Relaxed point defects in RbDyS2 (R-3m)

Each is one defect in a periodic cell, named by the atoms that it adds and removes. Nearby atoms may have rearranged, and its site needn't be the most stable one. Unless it was free, the lattice is the bulk crystal's, which may come from another functional.

One S vacancy (Dy12Rb12S23, charge +2), relaxed in r2SCAN+rVV10:
47
Lattice="2.0177 8.1546 7.6096 8.071 -2.3299 7.6096 10.0887 -1.1649 -7.6096" pbc="T T T"
Rb 10.093 -1.163 -7.6
Dy 10.1 1.405 -3.972
S 14.072 -1.199 -2.342
S 8.13 2.307 -2.344
S 12.05 2.302 -2.344
Rb 4.037 0.021 -0.021
Rb 16.12 -0.022 -0.01
Rb 10.118 3.515 0
Rb 14.094 3.485 -0.011
Rb 8.031 0.03 0.057
Rb 12.144 0.023 0.066
S 12.12 -2.338 2.331
S 6.033 1.15 2.35
S 10.089 1.18 2.332
S 7.981 4.607 2.271
S 16.214 -2.368 2.431
S 1.957 1.13 2.411
S 14.144 1.176 2.354
S 12.11 4.741 2.431
Dy 9.864 5.696 3.636
Dy 14.339 5.714 3.638
Dy 6.11 -1.172 3.825
Dy 14.13 -1.169 3.809
Dy 10.116 -1.149 3.801
Dy 4.023 2.322 3.822
Dy 8.037 2.284 3.823
Dy 12.107 2.336 3.81
Dy 16.143 2.332 3.843
Dy 5.998 5.817 3.823
S 8.081 -0.001 5.288
S 12.123 0.009 5.27
S 6.035 3.484 5.283
S 10.091 3.546 5.255
S 18.168 3.499 5.284
S 14.133 3.558 5.267
S 4.04 6.999 5.288
S 8.117 6.967 5.256
Rb 14.095 1.148 7.585
Rb 10.108 1.155 7.588
Rb 8.087 4.669 7.559
Rb 16.176 4.675 7.61
Rb 12.109 4.611 7.666
S 8.074 2.415 9.883
S 6.129 5.784 9.883
S 10.109 5.837 9.935
S 12.085 2.319 9.96
Dy 10.111 3.548 11.434

One S vacancy (Dy12Rb12S23, charge +1, atomic moments summing to 0.4 μB), loosely relaxed in r2SCAN+rVV10:
47
Lattice="2.0177 8.1546 7.6096 8.071 -2.3299 7.6096 10.0887 -1.1649 -7.6096" pbc="T T T"
Rb 10.09 -1.164 -7.603
Dy 10.095 1.263 -3.875
S 14.102 -1.178 -2.339
S 8.1 2.322 -2.347
S 12.083 2.317 -2.34
Rb 4.037 0.013 -0.013
Rb 8.08 -0.001 -0.001
Rb 12.093 -0.007 0.002
Rb 16.132 -0.012 -0.009
Rb 10.107 3.509 -0.002
Rb 14.109 3.491 -0.009
S 12.112 -2.335 2.324
S 6.053 1.157 2.334
S 10.087 1.171 2.324
S 14.13 1.169 2.336
S 8.059 4.654 2.324
S 16.173 -2.345 2.38
S 1.991 1.149 2.365
S 12.11 4.694 2.381
Dy 9.997 5.772 3.734
Dy 14.214 5.782 3.735
Dy 6.079 -1.169 3.81
Dy 10.107 -1.154 3.8
Dy 14.12 -1.168 3.804
Dy 4.031 2.327 3.806
Dy 8.06 2.306 3.813
Dy 12.101 2.327 3.804
Dy 16.143 2.331 3.821
Dy 6.025 5.826 3.813
S 8.076 -0.003 5.277
S 12.118 0.006 5.276
S 6.047 3.491 5.274
S 10.091 3.523 5.269
S 14.131 3.524 5.262
S 18.165 3.497 5.276
S 4.035 6.996 5.278
S 8.095 6.978 5.267
Rb 10.102 1.157 7.597
Rb 14.121 1.163 7.605
Rb 8.069 4.658 7.598
Rb 12.108 4.67 7.608
Rb 16.164 4.668 7.607
S 8.077 2.333 9.925
S 12.099 2.333 9.943
S 6.06 5.827 9.925
S 10.101 5.832 9.936
Dy 10.099 3.52 11.42

One Rb vacancy (Dy12Rb11S24, charge -1), relaxed in r2SCAN+rVV10:
47
Lattice="2.0177 8.1546 7.6096 8.071 -2.3299 7.6096 10.0887 -1.1649 -7.6096" pbc="T T T"
Dy 10.096 1.152 -3.805
S 10.086 -1.169 -2.306
S 14.144 -1.167 -2.337
S 12.108 2.348 -2.328
S 8.085 2.353 -2.326
Rb 3.888 0.002 -0.008
Rb 8.06 0.026 -0.006
Rb 12.128 0.01 -0.009
Rb 10.166 3.628 -0.003
S 12.131 -2.333 2.304
S 6.033 1.166 2.316
S 10.104 1.186 2.3
S 14.138 1.172 2.323
S 8.074 4.66 2.33
S 16.154 -2.336 2.382
S 2.009 1.154 2.373
S 12.108 4.669 2.383
Dy 6.066 -1.177 3.793
Dy 10.09 -1.161 3.785
Dy 14.141 -1.17 3.802
Dy 4.018 2.327 3.801
Dy 8.075 2.317 3.793
Dy 12.11 2.344 3.803
Dy 16.164 2.346 3.795
Dy 6.043 5.826 3.794
Dy 10.092 5.825 3.811
Dy 14.119 5.831 3.805
S 8.073 -0.008 5.215
S 18.18 3.501 5.227
S 4.033 6.998 5.213
S 12.112 0.001 5.267
S 6.049 3.486 5.277
S 10.081 3.476 5.296
S 14.147 3.491 5.288
S 8.05 6.99 5.295
Rb 10.016 1.032 7.602
Rb 6.118 1.056 7.604
Rb 14.129 1.164 7.604
Rb 8.056 4.649 7.607
Rb 12.124 4.636 7.602
Rb 16.297 4.66 7.603
Rb 3.976 4.77 7.602
S 8.072 2.313 9.93
S 12.101 2.313 9.915
S 6.041 5.834 9.926
S 10.1 5.826 9.902
Dy 10.091 3.506 11.403

One Dy vacancy (Dy11Rb12S24, charge -3), relaxed in r2SCAN+rVV10:
47
Lattice="2.0177 8.1546 7.6096 8.071 -2.3299 7.6096 10.0887 -1.1649 -7.6096" pbc="T T T"
Dy 10.09 1.171 -3.805
S 10.085 -1.164 -2.317
S 14.09 -1.16 -2.341
S 8.115 2.331 -2.328
S 12.096 2.298 -2.339
Rb 3.989 0.018 -0.081
Rb 16.054 0.014 0.009
Rb 14.091 3.412 0.009
Rb 6.161 3.557 0.023
Rb 10.124 3.578 -0.009
Rb 8.12 -0.016 0.08
Rb 12.043 -0.037 0.083
S 12.276 -2.41 2.258
S 16.18 -2.334 2.343
S 2.02 1.165 2.313
S 6.033 1.178 2.287
S 10.104 1.351 2.26
S 12.12 4.696 2.34
S 14.121 1.162 2.353
S 8.088 4.668 2.376
Dy 6.149 -1.151 3.775
Dy 14.029 -1.179 3.831
Dy 4.035 2.33 3.804
Dy 8.119 2.251 3.804
Dy 12.049 2.255 3.829
Dy 16.143 2.331 3.805
Dy 10.088 5.823 3.804
Dy 14.127 5.822 3.805
Dy 6.01 5.907 3.805
S 6.036 3.486 5.23
S 7.901 0.081 5.349
S 10.092 3.518 5.322
S 14.146 3.532 5.282
S 18.166 3.5 5.256
S 4.02 6.801 5.348
S 8.096 6.98 5.324
S 12.283 0.104 5.38
Rb 8.135 -2.292 7.526
Rb 10.079 1.116 7.532
Rb 7.967 4.6 7.584
Rb 16.231 4.647 7.6
Rb 12.117 4.71 7.688
S 9.915 5.724 9.839
S 8.048 2.294 9.934
S 12.109 2.307 9.898
S 6.01 5.824 9.936
Dy 10.146 3.57 11.386

One Dy vacancy (Dy11Rb12S24, charge -2, atomic moments summing to 0.6 μB), relaxed in r2SCAN+rVV10:
47
Lattice="2.0177 8.1546 7.6096 8.071 -2.3299 7.6096 10.0887 -1.1649 -7.6096" pbc="T T T"
Dy 10.09 1.161 -3.805
S 10.094 -1.163 -2.312
S 14.093 -1.157 -2.339
S 8.107 2.33 -2.329
S 12.096 2.308 -2.339
Rb 4 0.014 -0.064
Rb 16.06 0.011 0.018
Rb 14.094 3.425 0.02
Rb 6.143 3.549 0.02
Rb 10.121 3.565 -0.021
Rb 8.11 -0.013 0.063
Rb 12.053 -0.032 0.073
S 12.267 -2.41 2.273
S 16.174 -2.336 2.337
S 2.014 1.165 2.312
S 6.037 1.183 2.298
S 10.097 1.335 2.288
S 12.119 4.682 2.338
S 14.116 1.163 2.355
S 8.103 4.666 2.362
Dy 14.065 -1.184 3.82
Dy 6.113 -1.144 3.788
Dy 4.025 2.326 3.794
Dy 8.093 2.28 3.821
Dy 12.068 2.283 3.838
Dy 16.143 2.331 3.804
Dy 10.102 5.83 3.814
Dy 14.124 5.829 3.804
Dy 6.032 5.876 3.788
S 6.023 3.49 5.247
S 7.912 0.08 5.336
S 10.088 3.518 5.316
S 14.146 3.531 5.281
S 18.171 3.498 5.253
S 4.028 6.821 5.322
S 8.089 6.973 5.309
S 12.258 0.084 5.351
Rb 8.125 -2.297 7.537
Rb 10.078 1.122 7.542
Rb 7.984 4.607 7.589
Rb 16.224 4.65 7.59
Rb 12.119 4.704 7.676
S 8.051 2.295 9.937
S 12.109 2.307 9.9
S 9.94 5.742 9.869
S 6.018 5.826 9.937
Dy 10.13 3.541 11.38

One interstitial S atom (Dy12Rb12S25, charge -2), relaxed in r2SCAN+rVV10:
49
Lattice="2.0177 8.1546 7.6096 8.071 -2.3299 7.6096 10.0887 -1.1649 -7.6096" pbc="T T T"
Dy 10.077 1.1 -3.676
S 14.124 -1.167 -2.303
S 12.105 2.333 -2.302
S 8.075 2.372 -2.305
S 9.964 -1.236 -2.198
Rb 16.108 -0.054 -0.018
Rb 4.014 0.029 0.029
Rb 12.071 -0.02 0.038
Rb 8.033 0.063 0.031
Rb 6.101 3.522 0.022
Rb 10.091 3.483 0.026
Rb 14.061 3.498 -0.016
Rb 0.055 0.034 0.07
S 6.037 1.154 2.334
S 14.147 1.18 2.302
S 16.123 -2.393 2.37
S 12.181 -2.311 2.368
S 1.994 1.151 2.415
S 10.142 1.222 2.368
S 8.042 4.644 2.358
S 12.044 4.676 2.372
Dy 6.071 -1.273 3.715
Dy 16.272 2.405 3.663
Dy 14.176 -1.117 3.811
Dy 3.98 2.299 3.818
Dy 8.071 2.282 3.788
Dy 12.171 2.352 3.813
Dy 6.012 5.849 3.786
Dy 10.07 5.816 3.816
Dy 10.189 -1.105 3.933
Dy 14.062 5.847 3.933
S 5.996 3.463 5.217
S 8.076 0.009 5.302
S 12.229 0.072 5.346
S 10.12 3.438 5.257
S 14.16 3.479 5.305
S 4.046 6.993 5.301
S 8.035 7.05 5.255
S 18.194 3.513 5.502
Rb 8.027 4.64 7.156
Rb 10.101 1.134 7.637
Rb 12.138 4.597 7.641
Rb 16.131 4.668 7.634
S 8.023 1.865 9.91
S 12.089 2.321 9.942
S 5.63 6.017 9.914
S 10.549 6.093 9.919
S 8.129 4.689 9.967
Dy 10.008 3.566 11.328

One interstitial S atom (Dy12Rb12S25, charge -1, atomic moments summing to 0.7 μB), relaxed in r2SCAN+rVV10:
49
Lattice="2.0177 8.1546 7.6096 8.071 -2.3299 7.6096 10.0887 -1.1649 -7.6096" pbc="T T T"
Rb 10.106 -1.154 -7.556
Dy 10.063 1.114 -3.72
S 14.108 -1.173 -2.318
S 12.09 2.319 -2.317
S 8.076 2.369 -2.31
S 9.996 -1.217 -2.243
Rb 4.03 -0.015 0.043
Rb 8.029 0.038 0.008
Rb 12.074 -0.019 0.036
Rb 16.085 -0.042 -0.007
Rb 6.094 3.52 0.027
Rb 10.085 3.465 0.033
Rb 14.06 3.47 -0.007
S 6.038 1.136 2.334
S 14.145 1.179 2.334
S 8.045 4.646 2.345
S 16.12 -2.372 2.361
S 12.145 -2.3 2.383
S 1.969 1.138 2.362
S 10.133 1.185 2.383
S 12.059 4.663 2.362
Dy 16.269 2.403 3.714
Dy 6.072 -1.206 3.797
Dy 14.167 -1.125 3.819
Dy 3.957 2.285 3.782
Dy 8.068 2.292 3.776
Dy 12.16 2.349 3.82
Dy 6.019 5.842 3.776
Dy 10.066 5.813 3.809
Dy 14.067 5.829 3.889
Dy 10.213 -1.092 3.994
S 5.947 3.434 5.165
S 8.068 0.025 5.326
S 10.101 3.455 5.259
S 14.158 3.483 5.3
S 4.056 6.978 5.327
S 8.04 7.024 5.258
S 12.215 0.065 5.374
S 18.168 3.5 5.461
Rb 7.886 4.557 7.128
Rb 12.113 4.606 7.619
Rb 16.113 4.672 7.641
Rb 10.07 1.171 7.653
S 7.98 2.021 9.94
S 12.073 2.331 9.943
S 8.477 4.886 9.877
S 5.742 5.902 9.94
S 10.552 6.099 9.955
Dy 10.066 3.531 11.412

One interstitial Rb atom (Dy12Rb13S24, charge +1), relaxed in r2SCAN+rVV10:
49
Lattice="2.0177 8.1546 7.6096 8.071 -2.3299 7.6096 10.0887 -1.1649 -7.6096" pbc="T T T"
Dy 10.071 1.135 -3.776
S 14.089 -1.174 -2.359
S 12.079 2.305 -2.358
S 10.061 -1.181 -2.287
S 8.066 2.33 -2.299
Rb 16.117 -0.61 -0.095
Rb 13.584 3.78 -0.094
Rb 0.035 0.021 0.03
Rb 4.031 0.009 0.011
Rb 12.112 0.004 0
Rb 8.103 0.075 0.03
Rb 6.02 3.476 0.031
Rb 10.021 3.487 0.035
S 12.129 -2.307 2.33
S 1.985 1.147 2.341
S 6.05 1.145 2.329
S 10.12 1.174 2.33
S 8.061 4.655 2.342
S 16.133 -2.39 2.4
S 14.117 1.161 2.366
S 12.049 4.682 2.402
Dy 6.069 -1.152 3.803
Dy 14.121 -1.162 3.825
Dy 10.139 -1.135 3.818
Dy 4.012 2.317 3.774
Dy 8.082 2.317 3.783
Dy 12.107 2.325 3.827
Dy 6.047 5.842 3.785
Dy 10.059 5.809 3.837
Dy 14.09 5.826 3.833
Dy 16.152 2.337 3.964
S 6.042 3.488 5.157
S 8.106 0.002 5.262
S 12.126 0.011 5.299
S 10.1 3.455 5.276
S 14.12 3.492 5.311
S 18.194 3.514 5.33
S 4.055 7.022 5.263
S 8.039 7.022 5.276
Rb 8.637 4.99 7.523
Rb 10.093 1.158 7.621
Rb 16.101 4.606 7.644
Rb 12.186 4.651 7.64
Rb 6.084 3.512 8.111
S 12.088 2.337 9.938
S 8.096 2.314 9.995
S 6.05 5.855 9.994
S 10.148 5.859 10.016
Dy 10.109 3.502 11.413

One interstitial Dy atom (Dy13Rb12S24, charge +3), relaxed in r2SCAN+rVV10:
49
Lattice="2.0177 8.1546 7.6096 8.071 -2.3299 7.6096 10.0887 -1.1649 -7.6096" pbc="T T T"
Dy 10.047 1.086 -3.814
S 14.074 -1.27 -2.422
S 11.986 2.341 -2.425
S 10.058 -1.182 -2.332
S 8.066 2.313 -2.342
Rb 16.087 -0.643 -0.186
Rb 13.537 3.768 -0.188
Rb 0.052 0.03 0.027
Rb 12.094 -0.007 -0.044
Rb 4.058 0.059 -0.017
Rb 8.094 0.101 0.037
Rb 6.003 3.467 0.055
Rb 9.971 3.502 0.057
S 14.26 1.243 2.18
S 12.142 -2.337 2.337
S 2.012 1.163 2.339
S 10.1 1.2 2.336
S 16.129 -2.395 2.353
S 6.046 1.208 2.427
S 7.988 4.613 2.443
S 12.045 4.68 2.355
Dy 14.135 -1.2 3.791
Dy 6.128 -1.138 3.78
Dy 10.16 -1.123 3.784
Dy 3.959 2.288 3.846
Dy 12.081 2.356 3.79
Dy 10.05 5.802 3.805
Dy 14.037 5.829 3.796
Dy 8.117 2.301 3.862
Dy 6.051 5.878 3.864
Dy 16.176 2.349 4.133
S 12.182 0.043 5.212
S 8.123 -0.036 5.252
S 10.153 3.46 5.266
S 14.106 3.5 5.266
S 18.22 3.53 5.307
S 4.029 7.053 5.251
S 8.071 7.063 5.267
S 6.042 3.49 5.719
Rb 8.645 4.99 7.446
Rb 10.152 1.155 7.592
Rb 12.205 4.631 7.646
Rb 16.088 4.557 7.665
Dy 6.065 3.506 8.436
S 7.959 2.402 9.795
S 6.057 5.695 9.797
S 12.14 2.303 10.036
S 10.153 5.864 9.968
Dy 10.148 3.548 11.388

One interstitial Dy atom (Dy13Rb12S24, charge +2, atomic moments summing to 0.6 μB), loosely relaxed in r2SCAN+rVV10:
49
Lattice="2.0177 8.1546 7.6096 8.071 -2.3299 7.6096 10.0887 -1.1649 -7.6096" pbc="T T T"
Dy 10.058 1.104 -3.822
S 14.075 -1.258 -2.408
S 12.002 2.334 -2.407
S 10.063 -1.172 -2.324
S 8.061 2.302 -2.338
Rb 16.104 -0.606 -0.181
Rb 13.577 3.766 -0.184
Rb 0.053 0.03 0.022
Rb 4.062 0.046 -0.013
Rb 12.088 -0.009 -0.03
Rb 8.087 0.084 0.037
Rb 6.006 3.469 0.056
Rb 9.984 3.499 0.051
S 14.238 1.24 2.177
S 12.136 -2.355 2.333
S 16.13 -2.39 2.349
S 2.016 1.163 2.331
S 10.08 1.199 2.335
S 6.05 1.2 2.416
S 7.995 4.617 2.43
S 12.05 4.68 2.35
Dy 14.124 -1.188 3.784
Dy 6.113 -1.149 3.782
Dy 10.157 -1.127 3.783
Dy 3.976 2.294 3.85
Dy 12.095 2.342 3.779
Dy 10.052 5.804 3.806
Dy 14.046 5.833 3.794
Dy 8.101 2.309 3.875
Dy 6.046 5.861 3.877
Dy 16.188 2.334 4.108
S 12.174 0.042 5.227
S 8.126 -0.036 5.258
S 10.166 3.464 5.26
S 14.108 3.502 5.268
S 18.22 3.537 5.322
S 4.026 7.055 5.254
S 8.081 7.069 5.262
S 6.021 3.468 5.678
Rb 8.601 4.962 7.445
Rb 10.137 1.173 7.602
Rb 12.19 4.628 7.644
Rb 16.093 4.568 7.657
Dy 6.063 3.521 8.441
S 7.982 2.417 9.81
S 6.071 5.715 9.813
S 12.143 2.305 10.033
S 10.15 5.861 9.964
Dy 10.117 3.532 11.381

S in place of one Rb atom (Dy12Rb11S25, charge +1), relaxed in r2SCAN+rVV10:
48
Lattice="2.0177 8.1546 7.6096 8.071 -2.3299 7.6096 10.0887 -1.1649 -7.6096" pbc="T T T"
Dy 10.113 1.169 -3.778
S 10.099 -1.161 -2.28
S 14.176 -1.199 -2.332
S 8.103 2.395 -2.305
S 12.141 2.358 -2.32
Rb 3.87 -0.01 0.009
Rb 8.071 0.021 0.009
Rb 12.121 0.01 -0.002
Rb 6.063 3.475 -0.015
Rb 10.186 3.538 0.049
Rb 16.17 -0.048 0.058
S 12.202 -2.373 2.298
S 6.068 1.172 2.338
S 14.093 1.155 2.333
S 8.11 4.646 2.33
S 16.17 -2.327 2.415
S 10.036 1.135 2.415
S 2.008 1.16 2.391
S 12.094 4.644 2.421
Dy 10.23 -1.269 3.71
Dy 5.972 -1.128 3.666
Dy 15.982 2.267 3.739
Dy 4.017 2.297 3.838
Dy 8.049 2.451 3.758
Dy 6.104 5.802 3.825
Dy 14.093 5.837 3.822
Dy 10.123 5.854 3.845
Dy 14.165 -1.204 3.856
Dy 12.067 2.326 3.865
S 4.096 6.967 5.194
S 12.1 -0.036 5.286
S 10.038 3.438 5.324
S 6.069 3.465 5.299
S 14.154 3.483 5.304
S 8.069 6.984 5.328
S 8.116 -0.317 5.361
S 18.504 3.667 5.412
S 7.306 -1.829 6.572
Rb 12.125 4.63 7.605
Rb 8.059 4.655 7.63
Rb 16.25 4.66 7.636
Rb 3.963 4.799 7.614
Rb 10.042 1.064 7.678
S 12.176 2.274 9.916
S 10.098 5.824 9.942
S 8.067 2.411 10.048
S 6.044 5.79 9.966
Dy 10.25 3.444 11.337

S in place of one Rb atom (Dy12Rb11S25, charge +3), loosely relaxed in r2SCAN+rVV10:
48
Lattice="2.0177 8.1546 7.6096 8.071 -2.3299 7.6096 10.0887 -1.1649 -7.6096" pbc="T T T"
Dy 10.31 1.285 -3.699
S 10.024 -1.105 -2.41
S 8.071 2.268 -2.42
S 14.152 -1.179 -2.295
S 12.172 2.391 -2.265
Rb 8.067 0.01 0.004
Rb 12.033 0 0.007
Rb 6.065 3.458 0.014
Rb 3.915 -0.036 0.069
Rb 10.128 3.501 0.074
S 16.882 -2.745 0.928
S 8.116 4.699 2.321
S 12.155 -2.289 2.355
S 14.024 1.095 2.352
S 2.059 1.189 2.428
S 6.095 1.155 2.399
S 12.098 4.606 2.42
S 9.991 1.128 2.45
Dy 5.958 -1.14 3.733
Dy 15.935 2.212 3.732
Dy 8.034 2.496 3.732
Dy 10.11 -1.238 3.768
Dy 6.081 5.848 3.81
Dy 14.099 5.838 3.828
Dy 4.076 2.324 3.853
Dy 12.032 2.329 3.853
Dy 10.138 5.651 3.909
Dy 13.907 -1.079 4.01
S 4.089 6.996 5.244
S 8.153 7.029 5.199
S 14.106 3.439 5.28
S 6.097 3.542 5.284
S 12.001 0 5.379
S 10.024 3.452 5.353
S 8.02 -0.389 5.593
S 18.496 3.715 5.598
S 7.683 -2.101 6.855
Rb 6.003 1.37 7.615
Rb 15.966 4.632 7.573
Rb 12.105 4.676 7.62
Rb 10.005 1.12 7.748
Rb 8.054 4.723 7.651
Rb 3.996 4.811 7.651
S 12.165 2.321 9.936
S 6.055 5.759 10.033
S 10.065 5.84 9.986
S 8.075 2.422 10.086
Dy 10.248 3.499 11.371

S in place of one Rb atom (Dy12Rb11S25, charge -1), relaxed in r2SCAN+rVV10:
48
Lattice="2.0177 8.1546 7.6096 8.071 -2.3299 7.6096 10.0887 -1.1649 -7.6096" pbc="T T T"
Dy 10.098 1.133 -3.797
S 10.089 -1.19 -2.268
S 14.151 -1.202 -2.31
S 8.084 2.319 -2.293
S 12.131 2.314 -2.317
Rb 3.796 -0.004 0.008
Rb 8.037 -0.01 0.021
Rb 12.118 -0.012 0.004
Rb 6.057 3.448 0.012
Rb 10.187 3.587 0.003
Rb 14.036 3.634 0.01
Rb 16.051 0.082 0.058
S 12.194 -2.382 2.27
S 8.098 4.641 2.33
S 16.146 -2.345 2.443
S 2.027 1.128 2.439
S 6.057 1.104 2.363
S 10.066 1.146 2.364
S 14.076 1.156 2.356
S 12.098 4.644 2.416
Dy 10.187 -1.267 3.718
Dy 14.155 -1.189 3.838
Dy 4.035 2.282 3.818
Dy 16.136 2.287 3.796
Dy 8.05 2.383 3.783
Dy 6.054 5.793 3.789
Dy 10.107 5.831 3.847
Dy 14.115 5.801 3.843
Dy 6.047 -1.259 3.863
Dy 12.107 2.328 3.851
S 8.166 -0.058 5.168
S 18.149 3.367 5.173
S 4.057 6.945 5.171
S 12.099 -0.04 5.276
S 6.058 3.493 5.288
S 10.059 3.462 5.311
S 14.157 3.459 5.326
S 8.035 6.966 5.315
S 7.803 -1.101 6.929
Rb 10.037 1.042 7.639
Rb 8.056 4.642 7.632
Rb 12.135 4.589 7.614
Rb 16.486 4.661 7.593
S 8.065 2.278 9.93
S 12.12 2.259 9.924
S 10.1 5.791 9.914
S 6.044 5.809 9.954
Dy 10.094 3.455 11.384

S in place of one Rb atom (Dy12Rb11S25, charge -3), relaxed in r2SCAN+rVV10:
48
Lattice="2.0177 8.1546 7.6096 8.071 -2.3299 7.6096 10.0887 -1.1649 -7.6096" pbc="T T T"
S 8.029 0.016 -4.965
Dy 10.077 1.164 -3.692
S 14.196 -1.188 -2.306
S 8.072 2.424 -2.256
S 12.117 2.419 -2.302
S 10.072 -1.164 -2.163
Rb 16.362 -0.423 -0.001
Rb 3.488 -0.004 0.001
Rb 8.007 0.099 -0.001
Rb 12.195 0.061 -0.013
Rb 13.84 3.947 0.002
Rb 10.339 3.964 -0.001
S 12.201 -2.321 2.24
S 10.133 1.259 2.247
S 5.955 1.192 2.253
S 14.1 1.159 2.322
S 8.11 4.697 2.303
S 2.013 1.165 2.62
S 12.085 4.634 2.642
Dy 6.04 -1.173 3.692
Dy 10.085 -1.16 3.667
Dy 16.123 2.328 3.747
Dy 8.046 2.356 3.741
Dy 6.051 5.812 3.737
Dy 14.093 -1.146 3.876
Dy 4.032 2.336 3.857
Dy 12.101 2.312 3.872
Dy 10.071 5.825 3.931
Dy 14.106 5.822 3.92
S 8.068 0.024 4.969
S 18.138 3.493 4.982
S 12.036 -0.026 5.316
S 6.045 3.506 5.292
S 10.013 3.404 5.364
S 14.201 3.46 5.356
S 7.949 6.985 5.371
Rb 9.778 0.66 7.613
Rb 14.107 1.168 7.614
Rb 7.956 4.597 7.622
Rb 12.149 4.562 7.606
S 20.093 4.622 7.617
Rb 16.686 4.663 7.608
S 10.083 5.829 9.769
S 8.038 2.236 9.906
S 12.072 2.247 9.869
S 5.947 5.852 9.905
Dy 10.067 3.502 11.306
S 12.118 4.663 12.585

S in place of one Rb atom (Dy12Rb11S25, charge +2, atomic moments summing to 0.7 μB), relaxed in r2SCAN+rVV10:
48
Lattice="2.0177 8.1546 7.6096 8.071 -2.3299 7.6096 10.0887 -1.1649 -7.6096" pbc="T T T"
Dy 10.281 1.238 -3.772
S 8.059 2.242 -2.464
S 10.035 -1.135 -2.447
S 14.127 -1.151 -2.299
S 12.136 2.373 -2.299
S 17.716 -3.39 -0.195
Rb 3.944 -0.064 0.046
Rb 8.067 -0.014 -0.023
Rb 12.032 -0.009 -0.028
Rb 6.059 3.467 0.004
Rb 10.09 3.48 0.047
S 16.65 -2.855 1.437
S 12.094 -2.286 2.348
S 14.05 1.072 2.284
S 6.049 1.175 2.329
S 10.061 1.154 2.339
S 8.075 4.666 2.307
S 2.068 1.165 2.377
S 12.153 4.579 2.367
Dy 15.931 2.183 3.68
Dy 10.032 -1.157 3.813
Dy 6.061 -1.031 3.819
Dy 4.069 2.335 3.829
Dy 12.041 2.324 3.807
Dy 8.054 2.36 3.789
Dy 10.135 5.662 3.782
Dy 6.083 5.838 3.797
Dy 14.136 5.814 3.804
Dy 13.89 -1.106 3.943
S 8.17 7.017 5.156
S 8.086 0.063 5.269
S 14.123 3.421 5.254
S 6.069 3.537 5.28
S 10.078 3.489 5.293
S 4.088 7.016 5.261
S 12.039 0.007 5.353
S 18.587 3.893 5.924
Rb 6.098 1.223 7.567
Rb 8.068 4.7 7.627
Rb 12.08 4.684 7.606
Rb 15.893 4.654 7.59
Rb 4.031 4.783 7.619
Rb 9.995 1.1 7.668
S 12.122 2.342 9.936
S 10.036 5.818 10.011
S 8.091 2.423 10.071
S 6.138 5.758 10.082
Dy 10.254 3.511 11.418

S in place of one Dy atom (Dy11Rb12S25, charge +1), loosely relaxed in r2SCAN+rVV10:
48
Lattice="2.0177 8.1546 7.6096 8.071 -2.3299 7.6096 10.0887 -1.1649 -7.6096" pbc="T T T"
Dy 10.083 1.148 -3.845
S 10.075 -1.183 -2.377
S 14.109 -1.182 -2.341
S 8.074 2.329 -2.348
S 12.099 2.328 -2.348
Rb 12.118 0.012 -0.059
Rb 4.012 0.002 -0.029
Rb 8.052 -0.016 -0.043
Rb 10.068 3.429 0.005
S 16.082 -2.332 2.311
S 2.005 1.147 2.316
S 6.056 1.144 2.329
S 14.122 1.155 2.314
S 8.025 4.628 2.313
S 12.085 4.596 2.313
S 11.789 -2.154 2.458
S 10.103 0.816 2.451
S 10.168 -1.222 3.583
Dy 14.146 -1.117 3.844
Dy 4.019 2.305 3.778
Dy 12.138 2.289 3.826
Dy 16.165 2.34 3.77
Dy 6.014 5.772 3.846
Dy 10.058 5.795 3.764
Dy 14.12 5.808 3.768
Dy 6.073 -1.134 3.869
Dy 8.043 2.254 3.86
S 12.041 -0.067 5.19
S 10.086 3.467 5.235
S 8.048 6.987 5.229
S 4.046 7.062 5.201
S 8.042 0 5.283
S 6.04 3.487 5.276
S 14.126 3.473 5.257
S 18.162 3.477 5.274
Rb 12.087 4.624 7.549
Rb 10.086 1.115 7.565
Rb 14.074 1.121 7.588
Rb 6.057 1.171 7.611
Rb 4.047 4.691 7.597
Rb 8.135 4.684 7.595
Rb 16.098 4.654 7.595
S 12.103 2.321 9.932
S 8.112 2.36 9.927
S 6.11 5.827 9.929
S 10.375 5.966 10.067
Dy 10.122 3.478 11.449
Rb 10.096 5.824 15.187

S in place of one Dy atom (Dy11Rb12S25, charge -1), relaxed in r2SCAN+rVV10:
48
Lattice="2.0177 8.1546 7.6096 8.071 -2.3299 7.6096 10.0887 -1.1649 -7.6096" pbc="T T T"
Dy 10.109 1.163 -3.794
S 14.074 -1.153 -2.35
S 8.047 2.298 -2.354
S 12.123 2.402 -2.364
S 10.081 -1.162 -2.337
Rb 12.033 -0.009 0.049
Rb 15.998 0.069 0.007
Rb 6.074 3.5 0.005
Rb 10.095 3.525 -0.046
Rb 14.108 3.5 -0.01
Rb 4.101 -0.063 0.077
Rb 8.106 -0.022 0.056
S 12.309 -2.419 2.194
S 16.238 -2.36 2.291
S 2.018 1.157 2.328
S 6.032 1.194 2.301
S 14.097 1.165 2.34
S 10.077 1.304 2.281
S 8.126 4.641 2.292
S 12.122 4.668 2.31
Dy 6.154 5.853 3.637
Dy 14.164 -1.272 3.658
Dy 12.016 2.322 3.709
Dy 6.083 -1.163 3.758
Dy 8.098 2.271 3.781
Dy 16.105 2.31 3.813
Dy 4.035 2.351 3.797
Dy 10.117 5.798 3.794
Dy 14.126 5.82 3.82
S 10.264 -1.238 5.091
S 18.186 3.477 5.228
S 6.021 3.576 5.208
S 8.103 6.97 5.241
S 12.174 -0.185 5.293
S 10.108 3.48 5.29
S 14.079 3.453 5.272
S 4.197 7.103 5.251
S 7.763 0.135 5.368
Rb 16.243 4.628 7.527
Rb 8.119 -2.291 7.551
Rb 10.052 1.107 7.568
Rb 7.996 4.609 7.556
Rb 12.101 4.733 7.666
S 9.914 5.76 9.847
S 8.034 2.295 9.917
S 12.098 2.34 9.9
S 5.991 5.79 9.954
Dy 10.029 3.557 11.25
